Relaxed structures: P63/mcm Y5Ge3(0001) on Fm-3m Cu(111)

1 cell of Y5Ge3(0001) on 12 of Cu(111), with [2-1-10] along [1-21]; the film is strained by +3.2% and +3.2% in the plane and −2.1% along its normal. The learned potential PET-MAD placed the film on the substrate, for up to three pairs of terminations. DFT then relaxed up to 6 Å on each side of the interface, with the rest of the substrate held and the rest of the film rigid, and the same atoms of each slab alone.

The interface (72 Cu, 12 Ge and 20 Y atoms), relaxed in r2SCAN+rVV10:
104
Lattice="0 8.7432 0 -7.5718 -4.3716 0 0 0 36" pbc="T T F"
Cu -5.047 -1.462 6.504
Cu -6.309 0.724 6.504
Cu -3.785 0.724 6.504
Cu -1.261 0.724 6.504
Cu -5.047 2.909 6.504
Cu -2.523 2.909 6.504
Cu 0.001 2.909 6.504
Cu -6.309 5.095 6.504
Cu -3.785 5.095 6.504
Cu -1.261 5.095 6.504
Cu -2.523 7.281 6.504
Cu 0.001 7.281 6.504
Cu -6.31 -0.734 8.531
Cu -3.786 -0.734 8.531
Cu -5.048 1.452 8.531
Cu -2.524 1.452 8.531
Cu 0 1.452 8.531
Cu -6.31 3.638 8.531
Cu -3.786 3.638 8.531
Cu -1.262 3.638 8.531
Cu -5.048 5.823 8.531
Cu -2.524 5.823 8.531
Cu 0 5.823 8.531
Cu -1.262 8.009 8.531
Cu -7.567 -4.369 10.564
Cu -6.305 -2.184 10.564
Cu -3.781 -2.184 10.564
Cu -7.567 0.002 10.564
Cu -5.043 0.002 10.564
Cu -2.519 0.002 10.564
Cu -6.305 2.188 10.564
Cu -3.781 2.188 10.564
Cu -1.257 2.188 10.564
Cu -5.043 4.374 10.564
Cu -2.519 4.374 10.564
Cu -1.257 6.559 10.564
Cu -5.046 -1.463 12.62
Cu -2.514 -1.445 12.586
Cu -6.32 0.732 12.622
Cu -3.783 0.727 12.614
Cu -1.259 0.733 12.616
Cu -7.561 2.906 12.623
Cu -5.031 2.91 12.591
Cu -2.516 2.921 12.614
Cu 0 2.909 12.586
Cu -6.292 5.103 12.623
Cu -3.789 5.116 12.622
Cu -1.251 5.111 12.62
Cu -7.563 -2.896 14.637
Cu -6.361 -0.754 14.618
Cu -3.775 -0.74 14.635
Cu -5.056 1.473 14.633
Cu -6.256 3.619 14.619
Cu -1.24 3.65 14.633
Cu -3.798 3.652 14.632
Cu -2.521 5.897 14.617
Cu -1.267 8.009 14.637
Cu -2.526 1.466 14.68
Cu -5.05 -2.907 14.784
Cu -0.001 5.838 14.783
Cu -5.123 -0.033 16.483
Cu -7.5 4.338 16.492
Cu -2.526 4.465 16.48
Cu -2.528 0.015 16.742
Cu -3.782 2.193 16.743
Cu -1.27 2.196 16.741
Cu -6.331 -2.206 16.854
Cu -3.809 -2.153 16.862
Cu -6.297 2.164 16.86
Cu -5.015 4.385 16.86
Cu -0.034 4.388 16.86
Cu -1.248 6.597 16.854
Ge -7.226 -1.242 18.968
Y -4.421 0.378 18.991
Y -0.643 0.385 19.003
Ge -5.413 3.138 18.966
Y -2.526 3.662 18.989
Ge -2.526 6.901 18.968
Y -5.049 -2.9 19.983
Y -0.001 5.842 19.983
Y -2.526 -0.707 21.87
Ge -5.482 -0.233 21.869
Y -4.421 2.567 21.879
Y -0.638 2.563 21.869
Ge -7.144 4.139 21.862
Ge -2.527 4.886 21.869
Y -5.047 -2.902 23.398
Y -7.57 1.471 23.398
Y -4.379 0.396 24.911
Y -0.665 0.401 24.906
Y -2.521 3.614 24.911
Ge -7.159 -1.21 24.984
Ge -5.45 3.163 24.983
Ge -2.518 6.829 24.979
Y -5.041 -2.909 26.536
Y -7.567 1.476 26.535
Y -2.521 -0.689 27.949
Y -4.387 2.546 27.954
Y -0.651 2.552 27.951
Ge -5.564 -0.293 28.267
Ge -7.043 4.079 28.266
Ge -2.519 4.989 28.271
Y -5.053 -2.903 29.606
Y -7.563 1.469 29.604

The strained slab of P63/mcm Y5Ge3(0001) alone (12 Ge and 20 Y atoms), relaxed in r2SCAN+rVV10:
32
Lattice="0 8.7432 0 -7.5718 -4.3716 0 0 0 24" pbc="T T F"
Ge -7.258 -1.27 6.645
Y -4.51 0.32 6.636
Y -0.517 0.317 6.624
Y -2.515 3.775 6.636
Ge -2.513 6.949 6.646
Ge -5.348 3.107 6.664
Y -5.037 -2.897 7.798
Y -7.565 1.467 7.798
Y -2.513 -0.698 9.581
Ge -5.464 -0.231 9.608
Y -4.397 2.558 9.598
Y -0.636 2.554 9.58
Ge -7.137 4.14 9.597
Ge -2.516 4.876 9.608
Y -5.038 -2.902 11.161
Y -7.561 1.47 11.16
Ge -7.15 -1.211 12.747
Y -4.371 0.395 12.673
Y -0.656 0.4 12.669
Ge -5.441 3.162 12.746
Y -2.512 3.613 12.674
Ge -2.509 6.828 12.742
Y -7.559 1.475 14.297
Y -5.032 5.833 14.298
Y -2.512 -0.689 15.712
Y -4.378 2.546 15.716
Y -0.642 2.551 15.714
Ge -5.556 -0.294 16.03
Ge -7.034 4.078 16.029
Ge -2.51 4.988 16.034
Y -5.045 -2.904 17.369
Y -7.554 1.468 17.367

The interface (72 Cu, 12 Ge and 20 Y atoms), relaxed in r2SCAN+rVV10:
104
Lattice="0 8.7432 0 -7.5718 -4.3716 0 0 0 38.4" pbc="T T F"
Cu -5.047 -1.462 7.461
Cu -6.309 0.724 7.461
Cu -3.785 0.724 7.461
Cu -1.261 0.724 7.461
Cu -5.047 2.909 7.461
Cu -2.523 2.909 7.461
Cu 0.001 2.909 7.461
Cu -6.309 5.095 7.461
Cu -3.785 5.095 7.461
Cu -1.261 5.095 7.461
Cu -2.523 7.281 7.461
Cu 0.001 7.281 7.461
Cu -6.31 -0.734 9.488
Cu -3.786 -0.734 9.488
Cu -5.048 1.452 9.488
Cu -2.524 1.452 9.488
Cu 0 1.452 9.488
Cu -6.31 3.638 9.488
Cu -3.786 3.638 9.488
Cu -1.262 3.638 9.488
Cu -5.048 5.823 9.488
Cu -2.524 5.823 9.488
Cu 0 5.823 9.488
Cu -1.262 8.009 9.488
Cu -7.567 -4.369 11.521
Cu -6.305 -2.184 11.521
Cu -3.781 -2.184 11.521
Cu -7.567 0.002 11.521
Cu -5.043 0.002 11.521
Cu -2.519 0.002 11.521
Cu -6.305 2.188 11.521
Cu -3.781 2.188 11.521
Cu -1.257 2.188 11.521
Cu -5.043 4.374 11.521
Cu -2.519 4.374 11.521
Cu -1.257 6.559 11.521
Cu -2.516 2.915 13.533
Cu -3.783 5.109 13.549
Cu -1.254 5.104 13.544
Cu -7.532 -1.465 13.556
Cu -5.033 -1.438 13.591
Cu -2.527 -1.426 13.563
Cu -6.298 0.719 13.611
Cu -3.798 0.728 13.593
Cu -1.252 0.735 13.588
Cu -5.058 2.896 13.566
Cu -6.297 5.099 13.571
Cu -0.005 7.279 13.568
Cu -3.808 3.646 15.533
Cu -1.212 3.609 15.509
Cu -2.518 5.893 15.547
Cu -7.553 -2.934 15.634
Cu -5.032 -2.883 15.609
Cu -2.554 1.482 15.594
Cu -6.342 3.649 15.596
Cu -0.018 5.81 15.628
Cu -1.247 8.018 15.631
Cu -6.289 -0.728 15.721
Cu -3.804 -0.709 15.706
Cu -5.06 1.466 15.729
Cu -2.437 4.391 17.348
Cu -2.454 0.055 17.619
Cu -1.272 2.182 17.615
Cu -5.095 4.371 17.564
Cu -6.326 -2.287 17.741
Cu -6.443 2.289 17.661
Cu -0.099 4.34 17.704
Cu -3.722 2.364 17.758
Cu -3.726 6.476 17.755
Cu -1.27 6.562 17.751
Cu -0.046 0.032 17.86
Y -5.07 0.089 18.485
Cu -3.448 4.425 19.364
Ge -0.063 5.472 20.057
Ge -4.776 -2.393 20.231
Y -0.223 2.424 20.243
Y -2.045 -0.895 20.265
Ge -3.218 1.953 20.288
Y -5.909 3.518 20.288
Y -5.234 0.21 21.779
Y -2.564 4.634 21.819
Ge -3.085 -1.487 23.343
Ge -4.771 2.898 23.34
Y -5.843 -3.075 23.368
Y -2.02 1.295 23.36
Ge -0.127 3.621 23.367
Y -0.124 6.828 23.41
Y -5.183 0.221 24.945
Y -2.659 4.592 24.946
Ge -4.795 -2.43 26.509
Y -2.009 -0.859 26.469
Ge -3.077 1.879 26.513
Y -0.131 2.378 26.467
Y -5.837 3.512 26.465
Ge -0.093 5.584 26.509
Y -2.652 4.588 27.963
Y -5.191 0.228 28.304
Y -5.824 -2.988 29.431
Y -2.08 1.267 29.431
Y -0.07 6.763 29.429
Ge -3.003 -1.608 29.588
Ge -4.689 3.019 29.584
Ge -0.279 3.612 29.592
Y -2.662 4.594 31.012

The strained slab of P63/mcm Y5Ge3(0001) alone (12 Ge and 20 Y atoms), relaxed in r2SCAN+rVV10:
32
Lattice="0 8.7432 0 -7.5718 -4.3716 0 0 0 25.6" pbc="T T F"
Y -5.178 0.215 6.668
Ge -4.85 -2.346 8.075
Ge -7.559 1.219 8.086
Ge -3.113 1.769 8.064
Y -2.047 -0.959 8.3
Y -0.179 2.472 8.305
Y -5.718 3.506 8.319
Y -2.647 4.594 9.498
Y -5.169 0.213 9.762
Ge -3.042 -1.51 11.217
Ge -4.759 2.938 11.219
Ge -0.154 3.608 11.212
Y -5.818 -3.053 11.262
Y -2.016 1.303 11.264
Y -0.122 6.785 11.266
Y -5.17 0.221 12.807
Y -2.647 4.591 12.808
Y -1.997 -0.859 14.33
Y -0.118 2.378 14.329
Y -5.825 3.512 14.326
Ge -4.782 -2.43 14.371
Ge -3.065 1.879 14.375
Ge -0.081 5.584 14.371
Y -2.64 4.588 15.825
Y -5.179 0.228 16.166
Y -5.812 -2.988 17.293
Y -2.067 1.266 17.292
Y -0.058 6.763 17.29
Ge -2.991 -1.608 17.449
Ge -4.677 3.019 17.446
Ge -0.267 3.612 17.453
Y -2.65 4.594 18.873

The interface (72 Cu, 12 Ge and 20 Y atoms), relaxed in r2SCAN+rVV10:
104
Lattice="0 8.7432 0 -7.5718 -4.3716 0 0 0 35.84" pbc="T T F"
Cu -5.047 -1.462 6.557
Cu -6.309 0.724 6.557
Cu -3.785 0.724 6.557
Cu -1.261 0.724 6.557
Cu -5.047 2.909 6.557
Cu -2.523 2.909 6.557
Cu 0.001 2.909 6.557
Cu -6.309 5.095 6.557
Cu -3.785 5.095 6.557
Cu -1.261 5.095 6.557
Cu -2.523 7.281 6.557
Cu 0.001 7.281 6.557
Cu -6.31 -0.734 8.584
Cu -3.786 -0.734 8.584
Cu -5.048 1.452 8.584
Cu -2.524 1.452 8.584
Cu 0 1.452 8.584
Cu -6.31 3.638 8.584
Cu -3.786 3.638 8.584
Cu -1.262 3.638 8.584
Cu -5.048 5.823 8.584
Cu -2.524 5.823 8.584
Cu 0 5.823 8.584
Cu -1.262 8.009 8.584
Cu -7.567 -4.369 10.617
Cu -6.305 -2.184 10.617
Cu -3.781 -2.184 10.617
Cu -7.567 0.002 10.617
Cu -5.043 0.002 10.617
Cu -2.519 0.002 10.617
Cu -6.305 2.188 10.617
Cu -3.781 2.188 10.617
Cu -1.257 2.188 10.617
Cu -5.043 4.374 10.617
Cu -2.519 4.374 10.617
Cu -1.257 6.559 10.617
Cu -7.57 -1.476 12.646
Cu -3.805 0.744 12.649
Cu -3.765 5.115 12.648
Cu -5.043 -1.455 12.666
Cu -2.514 -1.426 12.661
Cu -6.334 0.727 12.655
Cu -1.28 0.71 12.658
Cu -5.053 2.945 12.657
Cu -2.521 2.918 12.666
Cu -6.291 5.082 12.657
Cu -1.232 5.101 12.657
Cu -7.568 2.917 12.774
Cu -0.004 1.381 14.611
Cu -5.119 1.501 14.609
Cu -2.455 5.875 14.613
Cu -6.341 -0.741 14.678
Cu -3.785 -0.679 14.7
Cu -2.558 1.438 14.692
Cu -1.222 3.635 14.694
Cu -3.784 3.686 14.689
Cu -5.018 5.807 14.696
Cu -1.293 -0.708 14.875
Cu -6.279 3.663 14.877
Cu 0 5.8 14.881
Cu -6.378 -2.268 16.581
Cu -5.134 0.11 16.593
Cu -1.217 2.086 16.593
Cu -3.916 2.191 16.582
Cu -2.462 4.48 16.594
Cu -3.665 6.572 16.593
Cu -0.001 8.725 16.945
Cu -6.345 2.214 16.97
Cu -1.234 6.581 16.958
Cu -2.579 0.032 17.383
Cu -0.012 4.33 17.419
Cu -5.004 4.41 17.353
Y -5.064 -1.463 18.686
Y -2.551 2.909 18.686
Y -0.019 0.669 19.843
Y -1.868 6.202 19.843
Y -5.716 1.816 19.875
Ge -2.999 0.253 20.115
Ge -0.014 3.807 20.102
Ge -4.591 4.631 20.098
Y -5.072 -1.489 21.667
Y -2.532 2.913 21.667
Y -1.88 -0.397 23.154
Ge -4.647 1.2 23.181
Ge -0.013 1.932 23.194
Y -5.733 3.962 23.16
Y -0.01 5.13 23.16
Ge -2.964 5.564 23.194
Y -5.064 -1.473 24.782
Y -2.541 2.897 24.783
Ge -2.937 0.214 26.345
Y -0.016 0.719 26.32
Y -5.689 1.805 26.318
Ge -0.012 3.896 26.34
Ge -4.662 4.584 26.343
Y -1.917 6.171 26.321
Y -5.072 -1.469 28.079
Y -2.54 2.892 28.082
Ge -4.79 1.282 29.233
Ge -0.019 1.756 29.231
Ge -2.823 5.65 29.23
Y -2.076 -0.29 29.291
Y -5.529 4.089 29.298
Y -0.021 4.902 29.293

The strained slab of P63/mcm Y5Ge3(0001) alone (12 Ge and 20 Y atoms), relaxed in r2SCAN+rVV10:
32
Lattice="0 8.7432 0 -7.5718 -4.3716 0 0 0 24" pbc="T T F"
Y -5.071 -1.514 6.566
Y -2.515 2.911 6.566
Ge -2.993 0.237 7.917
Ge -0.019 3.836 7.932
Ge -4.623 4.604 7.931
Y -0.031 0.76 8.317
Y -5.645 1.768 8.343
Y -1.964 6.153 8.317
Y -5.08 -1.483 9.669
Y -2.548 2.905 9.669
Ge -4.677 1.209 11.244
Ge -0.027 1.912 11.232
Ge -2.96 5.574 11.233
Y -1.904 -0.392 11.31
Y -5.724 3.981 11.323
Y -0.029 5.102 11.324
Y -5.07 -1.479 12.843
Y -2.546 2.892 12.844
Ge -2.942 0.209 14.406
Y -0.021 0.714 14.381
Y -5.694 1.799 14.38
Ge -0.018 3.891 14.402
Ge -4.668 4.579 14.405
Y -1.923 6.166 14.382
Y -5.078 -1.474 16.141
Y -2.546 2.887 16.143
Ge -4.796 1.277 17.295
Ge -0.024 1.75 17.293
Ge -2.828 5.645 17.292
Y -2.081 -0.295 17.352
Y -5.534 4.084 17.36
Y -0.026 4.896 17.354
